Relaxed crystal structures

MgCdO2 (I-42d), relaxed in r2SCAN:
{"group": "I-42d", "cell": {"a": 4.856, "c": 9.389}, "sites": [["Cd", "4a", 0, 0, 0], ["Mg", "4b", 0, 0, 0.5], ["O", "8d", 0.2911, 0.25, 0.125]]}
